Relaxed surfaces of MnCuGaS3 (C2221)

Miller indices refer to the conventional cell with roughly a = 5.4 Å, b = 16.0 Å, c = 5.4 Å. A slab's termination, or an adsorbate's site, needn't be the most stable one. Unless it was free, the lattice is the bulk crystal's, which may come from another functional.

A (101) slab (12 Cu, 12 Ga, 12 Mn and 36 S atoms), relaxed in r2SCAN+rVV10:
72
Lattice="7.5463 0 0 0 16.1689 0 0 0 23.7481" pbc="T T F"
S 2.818 5.658 6.767
S 6.552 16.125 6.848
S 2.844 10.622 6.986
S 6.581 10.639 6.959
S 6.633 5.491 7.191
S 2.821 16.162 7.151
Ga 4.724 9.669 7.629
Mn 1.149 4.422 7.677
Mn 4.537 4.481 7.658
Cu 0.926 9.736 7.679
Cu 4.765 15.145 7.679
Ga 0.821 15.259 7.659
Cu 6.645 1.071 8.834
Cu 2.811 6.492 8.877
Mn 2.794 12.025 8.906
Mn 6.618 11.986 8.926
Ga 2.897 1.261 9.039
S 0.961 2.499 9.046
S 4.785 2.532 8.975
Ga 6.627 6.765 9.044
S 0.915 13.483 9.032
S 1.002 8.001 9.099
S 4.661 7.966 9.103
S 4.719 13.436 9.119
Mn 4.742 3.946 10.907
Mn 0.918 3.97 10.931
S 2.842 5.393 10.904
S 6.589 5.442 10.934
Cu 4.69 9.367 10.924
S 6.621 10.621 10.925
S 2.791 10.659 10.903
Cu 0.948 14.811 10.918
S 2.827 16.124 10.948
S 6.591 16.104 10.867
Ga 0.949 9.308 10.983
Ga 4.701 14.793 10.963
Ga 6.58 1.223 12.765
Cu 2.839 1.282 12.824
S 0.908 2.536 12.823
S 4.738 2.574 12.845
Ga 2.828 6.708 12.785
Cu 6.581 6.727 12.83
S 4.701 8.039 12.8
Mn 2.787 12.03 12.841
Mn 6.611 12.055 12.817
S 0.94 13.527 12.814
S 4.687 13.478 12.844
S 0.938 8.02 12.881
S 2.81 5.351 14.629
S 2.867 16.051 14.646
S 6.526 16.086 14.649
S 6.614 5.399 14.716
Ga 4.631 9.345 14.709
S 6.568 10.584 14.702
Ga 0.901 14.85 14.704
Mn 0.911 3.901 14.822
Mn 4.735 3.941 14.842
S 2.744 10.616 14.773
Cu 0.883 9.155 14.914
Cu 4.718 14.577 14.871
Ga 2.804 1.585 16.119
Cu 6.602 1.652 16.07
Cu 2.763 7.061 16.069
Ga 6.708 7.175 16.089
Mn 6.38 12.506 16.071
Mn 2.992 12.565 16.09
S 4.708 8.078 16.597
S 0.896 13.576 16.557
S 4.684 2.538 16.762
S 0.947 2.555 16.79
S 0.976 8.041 16.9
S 4.711 13.743 16.981

A (130) slab (6 Cu, 6 Ga, 6 Mn and 18 S atoms), relaxed in r2SCAN+rVV10:
36
Lattice="5.3235 0 0 0 11.3896 0 0 0 23.9083" pbc="T T F"
S 2.659 0.784 6.904
S 2.604 4.529 7.066
S 2.762 8.491 7.168
Ga 1.7 2.567 7.66
Cu 1.674 10.377 7.717
Mn 1.65 6.546 7.788
Cu 3.75 0.821 8.905
Mn 3.95 4.634 9.031
S 5.253 2.641 9.052
Ga 3.9 8.567 9.089
S 5.252 10.413 9.106
S 5.167 6.641 9.244
S 2.569 0.814 10.906
Mn 1.233 2.779 11.05
S 2.627 4.716 11.033
Cu 1.298 6.589 11.013
S 2.61 8.48 11.018
Ga 1.249 10.33 10.979
Mn 3.895 0.902 12.857
Ga 3.911 4.74 12.928
S 5.271 6.59 12.889
Cu 3.959 8.481 12.895
S 5.289 10.354 12.874
S 5.231 2.866 13.001
S 2.506 8.428 14.665
S 2.59 4.656 14.801
Ga 1.238 6.502 14.819
S 2.591 1.039 14.855
Mn 1.288 10.435 14.876
Cu 1.089 2.86 15.002
Mn 4.312 8.523 16.121
Ga 4.361 1.112 16.248
Cu 4.336 4.692 16.19
S 0.101 6.578 16.74
S 5.266 10.54 16.841
S 5.32 2.895 17.003

A (021) slab (6 Cu, 6 Ga, 6 Mn and 18 S atoms), relaxed in r2SCAN+rVV10 with the first 14 atoms held:
36
Lattice="5.3485 0 0 -2.6742 9.6798 0 0 0 27.1877" pbc="T T F"
S 4.012 3.105 11.155
Cu 2.674 4.916 11.586
S -1.358 6.752 11.971
Cu 2.674 8.588 12.355
S 1.337 0.719 12.786
Mn 0 2.661 13.071
S 1.337 4.597 13.42
Ga 0 6.411 13.789
S 1.358 8.216 14.194
Ga 2.674 0.341 14.599
S 4.011 2.156 14.968
Mn 2.674 4.091 15.317
S -1.337 6.033 15.602
Cu 2.674 7.844 16.032
S -1.065 3.88 7.27
Cu 2.749 2.611 7.956
S -1.184 7.395 8.194
Cu 3.049 5.419 8.339
S 1.201 1.607 8.992
Mn -2.441 9.147 8.965
Ga -0.099 3.527 9.256
S 1.356 5.253 9.758
Ga -0.036 7.044 10.091
S 1.258 8.893 10.564
Mn 2.655 1.2 10.862
S 1.33 0.004 16.416
Cu -0.073 1.768 16.854
S 1.285 3.627 17.197
Mn -0.028 5.603 17.567
S 1.259 7.545 17.802
Ga -0.08 9.378 18.357
Ga 3.051 3.307 18.52
S 4.094 1.399 18.773
Mn 3.018 7.163 19.283
S -1.322 5.028 19.504
S -1.279 8.985 20.141

A (130) slab (6 Cu, 6 Ga, 6 Mn and 18 S atoms), relaxed in r2SCAN+rVV10:
36
Lattice="5.3235 0 0 0 11.3896 0 0 0 23.9088" pbc="T T F"
S 0.052 2.711 6.951
S 5.318 6.671 6.979
S 5.322 10.354 7.214
Mn 4.347 4.628 7.622
Cu 4.348 0.936 7.761
Ga 4.321 8.441 7.78
Mn 1.143 2.793 8.992
Cu 1.118 6.538 8.975
S 2.573 0.872 9.097
S 2.534 8.411 9.131
Ga 1.319 10.386 9.069
S 2.572 4.741 9.187
S 5.229 6.577 10.948
S 5.315 10.299 10.944
Mn 3.996 0.894 11.002
Cu 3.925 8.466 10.955
S 5.252 2.902 11.078
Ga 3.866 4.72 11.075
Ga 1.204 6.582 12.833
S 2.59 8.4 12.829
Mn 1.334 10.408 12.906
S 2.652 1.003 12.964
Cu 1.263 2.837 12.953
S 2.567 4.725 12.96
S 5.234 6.562 14.721
Ga 3.981 0.916 14.839
S 5.196 2.891 14.776
S 5.235 10.43 14.811
Cu 3.78 4.764 14.933
Mn 3.805 8.509 14.915
Ga 1.659 2.861 16.128
Cu 1.687 10.365 16.146
Mn 1.685 6.674 16.286
S 2.66 0.948 16.694
S 2.657 4.631 16.929
S 2.714 8.591 16.956

A (010) slab (4 Cu, 4 Ga, 4 Mn and 12 S atoms), relaxed in r2SCAN+rVV10:
24
Lattice="5.3235 0 0 0 5.3485 0 0 0 30.4078" pbc="T T F"
Mn 1.331 0 8.546
S 2.956 1.517 8.517
S 5.029 3.831 8.517
Cu 1.331 2.674 9.711
Ga 3.993 0 9.858
S 0.046 1.342 11.153
S 2.615 4.007 11.153
Cu 3.993 2.674 12.437
Ga 1.331 0 12.479
S 2.66 1.344 13.759
S 0.002 4.004 13.759
Mn 3.993 0 15.198
Mn 1.331 2.674 15.215
S 5.321 1.33 16.653
S 2.664 4.019 16.653
Ga 3.993 2.674 17.933
Cu 1.331 0 17.975
S 2.708 1.332 19.259
S 5.277 4.016 19.259
Ga 1.331 2.674 20.555
Cu 3.993 0 20.701
S 0.294 1.157 21.895
Mn 3.993 2.674 21.866
S 2.367 4.191 21.895

A (101) slab (18 Cu, 18 Ga, 18 Mn and 54 S atoms), relaxed in r2SCAN+rVV10 with the first 36 atoms held:
108
Lattice="7.5463 0 0 0 16.1689 0 0 0 29.4077" pbc="T T F"
Cu 2.817 1.322 12.817
Ga 6.59 1.285 12.817
S 0.912 2.597 12.8
S 4.721 2.597 12.835
Ga 2.817 6.8 12.817
Cu 6.59 6.763 12.817
S 0.915 8.084 12.832
S 4.718 8.084 12.802
Mn 2.817 12.106 12.817
Mn 6.59 12.147 12.817
S 0.947 13.572 12.835
S 4.686 13.572 12.8
S 2.823 0 14.689
S 6.566 0 14.719
Mn 0.921 4.022 14.704
Mn 4.694 4.063 14.704
S 2.79 5.487 14.686
S 6.598 5.487 14.722
Cu 0.921 9.406 14.704
Ga 4.694 9.369 14.704
S 2.825 10.682 14.721
S 6.563 10.682 14.686
Cu 4.694 14.847 14.704
Ga 0.921 14.884 14.704
Ga 2.799 1.285 16.59
Cu 6.572 1.322 16.59
S 0.93 2.597 16.608
S 4.668 2.597 16.573
Cu 2.799 6.763 16.59
Ga 6.572 6.8 16.59
S 0.927 8.084 16.576
S 4.671 8.084 16.605
Mn 2.799 12.147 16.59
Mn 6.572 12.106 16.59
S 0.895 13.572 16.573
S 4.703 13.572 16.608
S 2.82 5.725 6.784
S 6.558 0.038 6.863
S 2.843 10.683 6.979
S 6.576 10.697 6.954
S 2.815 0.064 7.149
S 6.626 5.552 7.18
Ga 4.72 9.728 7.629
Mn 1.142 4.488 7.672
Mn 4.536 4.537 7.661
Cu 0.924 9.794 7.662
Cu 4.763 15.225 7.666
Ga 0.82 15.323 7.668
Cu 6.646 1.138 8.859
Cu 2.812 6.542 8.902
Mn 6.616 12.048 8.919
Mn 2.796 12.093 8.895
Ga 2.891 1.326 9.042
S 0.961 2.57 9.043
S 4.782 2.593 8.983
Ga 6.622 6.825 9.034
S 0.913 13.547 9.042
S 4.66 8.029 9.11
S 0.999 8.057 9.08
S 4.722 13.506 9.089
S 2.823 0.011 10.942
S 6.599 0.007 10.9
Mn 0.924 4.044 10.917
Mn 4.737 4.002 10.916
S 2.847 5.462 10.943
S 6.585 5.494 10.921
Ga 0.947 9.383 10.948
Cu 4.697 9.428 10.935
S 2.796 10.72 10.887
S 6.62 10.695 10.925
Cu 0.943 14.865 10.936
Ga 4.707 14.867 10.929
S 2.789 0.007 18.508
S 6.566 0.011 18.466
Mn 0.919 4.044 18.49
Mn 4.652 4.002 18.492
S 2.803 5.494 18.487
S 6.542 5.462 18.465
Ga 0.896 9.383 18.46
Cu 4.692 9.428 18.473
S 2.769 10.695 18.483
S 6.592 10.72 18.521
Cu 0.9 14.865 18.472
Ga 4.682 14.867 18.479
S 4.729 8.029 20.298
S 0.843 8.057 20.327
S 4.667 13.506 20.319
Ga 6.497 1.326 20.366
S 0.882 2.57 20.365
S 4.607 2.593 20.425
Ga 2.767 6.825 20.373
S 0.93 13.547 20.366
Cu 2.743 1.138 20.549
Cu 6.577 6.542 20.506
Mn 2.773 12.048 20.489
Mn 6.592 12.093 20.512
Mn 0.701 4.488 21.736
Mn 4.853 4.537 21.747
Cu 0.918 9.794 21.745
Cu 4.626 15.225 21.742
Ga 1.022 15.323 21.74
Ga 4.669 9.728 21.779
S 2.763 5.552 22.228
S 6.574 0.064 22.259
S 6.545 10.683 22.429
S 2.831 0.038 22.545
S 2.813 10.697 22.454
S 6.569 5.725 22.624
